Relaxed surfaces of LuTa5C6 (C2/m)

Miller indices refer to the conventional cell with roughly a = 5.5 Å, b = 9.6 Å, c = 5.5 Å, beta = 109.5°. A slab's termination, or an adsorbate's site, needn't be the most stable one. Unless it was free, the lattice is the bulk crystal's, which may come from another functional.

A (10-1) slab (30 C, 5 Lu and 25 Ta atoms), relaxed in r2SCAN:
60
Lattice="6.3794 0 0 0 9.56 0 0 0 24.3529" pbc="T T F"
Lu 1.588 4.78 7.509
C 3.173 0 7.606
C 6.377 0 7.634
C 3.252 3.133 7.663
C 6.324 3.12 7.663
C 3.252 6.427 7.663
C 6.324 6.44 7.663
Ta 1.588 1.557 7.833
Ta 4.795 1.583 7.847
Ta 4.764 4.78 7.798
Ta 1.588 8.003 7.833
Ta 4.795 7.977 7.847
C 4.761 4.78 9.835
Ta 0.022 0 9.946
C 1.555 1.628 9.918
C 4.829 1.635 9.913
C 1.597 4.78 9.883
C 1.555 7.932 9.918
C 4.829 7.925 9.913
Lu 3.191 0 9.988
Ta 0.048 3.248 9.972
Ta 3.118 3.219 9.962
Ta 0.048 6.312 9.972
Ta 3.118 6.341 9.962
C 6.346 0 12.128
C 3.21 0 12.225
Ta 1.589 1.566 12.176
Ta 4.778 1.588 12.176
C 0.029 3.152 12.164
C 3.148 3.152 12.189
Ta 1.589 4.78 12.176
Lu 4.778 4.78 12.176
C 0.029 6.408 12.164
C 3.148 6.408 12.189
Ta 1.589 7.994 12.176
Ta 4.778 7.972 12.176
Ta 3.155 0 14.407
Lu 6.366 0 14.365
C 1.622 1.628 14.435
C 4.728 1.635 14.44
Ta 0.059 3.219 14.39
Ta 3.129 3.248 14.381
Ta 0.059 6.341 14.39
Ta 3.129 6.312 14.381
C 1.622 7.932 14.435
C 4.728 7.925 14.44
C 1.58 4.78 14.47
C 4.795 4.78 14.518
Ta 1.589 1.557 16.52
Ta 4.762 1.583 16.505
Ta 1.589 8.003 16.52
Ta 4.762 7.977 16.505
Ta 4.793 4.78 16.555
C 0.004 0 16.747
C 3.18 0 16.719
C 3.233 3.12 16.69
C 6.305 3.133 16.69
C 3.233 6.44 16.69
C 6.305 6.427 16.69
Lu 1.59 4.78 16.844

A (131) slab (30 C, 5 Lu and 25 Ta atoms), relaxed in r2SCAN:
60
Lattice="7.1309 0 0 -2.8609 8.5594 0 0 0 24.3741" pbc="T T F"
Lu 2.834 5.707 7.477
C 2.12 0.719 7.613
C 2.114 7.929 7.646
C 6.385 2.139 7.693
C 3.571 3.496 7.676
C 0.619 4.959 7.668
C -2.085 6.44 7.679
Ta 5.692 4.261 7.819
Ta 7.114 0.019 7.855
Ta 4.281 1.435 7.854
Ta 1.397 2.833 7.855
Ta -0.037 7.143 7.85
C 4.329 1.451 9.912
C 1.394 2.88 9.921
C 5.686 4.275 9.853
C 2.833 5.709 9.91
C -0.023 7.083 9.921
Ta 2.135 7.75 9.948
C 4.207 8.55 9.929
Lu 2.139 0.704 9.999
Ta -0.706 2.143 9.994
Ta 3.486 3.64 9.971
Ta 0.781 5.026 9.967
Ta 4.9 6.405 9.965
Ta 1.386 2.878 12.097
Ta 0.005 7.114 12.134
C 2.117 7.856 12.117
Ta 7.116 0.004 12.187
Ta 4.235 1.454 12.24
C 6.397 2.104 12.197
C 3.498 3.556 12.196
Lu 5.686 4.284 12.187
C 0.742 5.011 12.178
C -2.156 6.464 12.177
C 2.123 0.712 12.258
Ta 2.854 5.69 12.277
C 0.033 0.017 14.445
Ta 2.105 0.817 14.426
Ta -0.659 2.162 14.409
Ta 3.459 3.542 14.407
Ta 0.754 4.928 14.403
Ta 4.947 6.425 14.38
Lu 2.101 7.864 14.375
C 4.263 1.485 14.453
C 1.407 2.859 14.464
C 5.686 4.292 14.521
C 2.847 5.687 14.453
C -0.088 7.117 14.462
Ta 4.277 1.425 16.524
Ta 2.843 5.735 16.519
Ta -0.041 7.133 16.52
Ta 4.258 8.548 16.519
Ta 5.679 4.307 16.555
C 2.126 0.638 16.729
C 6.325 2.127 16.695
C 3.621 3.609 16.706
C 0.669 5.072 16.698
C -2.144 6.428 16.681
C 2.121 7.849 16.761
Lu 1.406 2.86 16.897
